Relaxed point defects in Pd3Hf (I4/mmm)

Each is one defect in a periodic cell, named by the atoms that it adds and removes. Nearby atoms may have rearranged, and its site needn't be the most stable one. Unless it was free, the lattice is the bulk crystal's, which may come from another functional.

One Hf vacancy (Hf11Pd36), relaxed in r2SCAN:
47
Lattice="-5.9836 -5.9836 -3.9972 5.9836 -5.9836 -3.9972 3.9891 -3.9891 7.9943" pbc="T T T"
Pd -0.008 -9.993 -5.995
Pd -1.988 -9.973 -3.992
Pd 1.992 -9.974 -3.995
Hf -3.972 -7.989 -3.99
Hf 0 -7.975 -4.004
Hf 3.971 -7.993 -3.984
Pd -2.005 -5.977 -3.964
Pd 5.98 -5.983 -3.986
Pd 1.973 -11.975 -1.995
Pd 0.003 -10.004 -1.995
Pd 3.997 -9.988 -1.985
Pd -1.985 -7.972 -2
Pd 1.986 -7.963 -2.012
Pd 5.98 -7.947 -2.002
Pd -4.02 -5.981 -1.991
Pd 0.002 -5.956 -1.991
Pd 4.011 -5.976 -2.003
Pd -1.982 -3.976 -1.996
Pd 1.988 -3.979 -1.99
Pd 0.003 -11.967 -0.011
Pd 3.978 -11.982 0.001
Hf 2.012 -9.957 -0.013
Hf 5.983 -9.975 0.007
Pd 0.003 -7.987 -0.036
Pd 3.991 -7.977 -0.002
Pd 7.972 -7.978 -0.005
Hf -1.996 -5.984 0
Hf 1.996 -5.984 0
Pd -0.003 -3.98 0.036
Pd 1.989 -11.953 2.001
Pd 5.987 -11.964 1.976
Pd -0.002 -9.976 1.994
Pd 3.985 -9.976 2.021
Pd 7.984 -9.987 1.996
Pd -1.988 -7.988 1.99
Pd 1.982 -7.992 1.996
Pd 5.992 -7.957 1.998
Pd -0.002 -6.011 1.991
Pd 4.02 -5.986 1.991
Pd 1.985 -3.995 2
Pd 5.995 -9.958 3.996
Hf -0.012 -7.995 4.015
Hf 4.001 -7.961 3.979
Hf 7.978 -7.978 3.997
Pd 2.005 -5.99 3.964
Hf 3.972 -3.978 3.99
Pd 3.991 -5.98 6

One Pd vacancy (Hf12Pd35), relaxed in r2SCAN:
47
Lattice="-5.9836 -5.9836 -3.9972 5.9836 -5.9836 -3.9972 3.9891 -3.9891 7.9943" pbc="T T T"
Pd 0.002 -9.992 -6.031
Pd 1.998 -9.972 -4.007
Hf 0.001 -7.981 -4.003
Hf 3.997 -7.971 -3.997
Pd -2.001 -5.983 -3.996
Pd 1.994 -11.969 -1.995
Pd -0.001 -9.974 -2.001
Pd 3.99 -9.97 -1.995
Pd -1.999 -7.979 -2.002
Pd 1.996 -7.979 -2.001
Pd 5.987 -7.961 -2.035
Pd -4.009 -5.985 -2.033
Pd -0.001 -5.989 -2
Pd 4.01 -5.984 -2.038
Pd -1.997 -3.993 -1.994
Pd 1.994 -3.99 -1.996
Pd 3.992 -11.969 0.001
Hf 1.989 -9.97 0.006
Hf 5.988 -9.966 -0.001
Pd -0.008 -7.986 0.008
Pd 3.997 -7.97 -0.008
Hf -1.999 -5.991 0.001
Hf 2 -5.986 -0.006
Hf 5.984 -5.983 -0.004
Pd -0.003 -3.987 -0.001
Pd 3.989 -3.989 -0.016
Hf 1.986 -1.987 -0.002
Pd 1.995 -11.966 1.996
Pd 5.986 -11.963 1.994
Pd -0.021 -9.973 2.038
Pd 3.99 -9.967 2
Pd 7.998 -9.971 2.033
Pd -1.997 -7.996 2.035
Pd 1.993 -7.977 2.001
Pd 5.988 -7.977 2.002
Pd 0 -5.986 1.995
Pd 3.99 -5.982 2.001
Pd 1.995 -3.987 1.995
Pd 5.99 -9.973 3.996
Hf -0.008 -7.985 3.997
Hf 3.988 -7.975 4.003
Hf 7.986 -7.985 4
Pd 1.991 -5.984 4.007
Pd 5.984 -5.984 4.013
Hf 3.989 -3.99 4.001
Pd 1.995 -1.995 3.997
Pd 3.987 -5.964 6.031
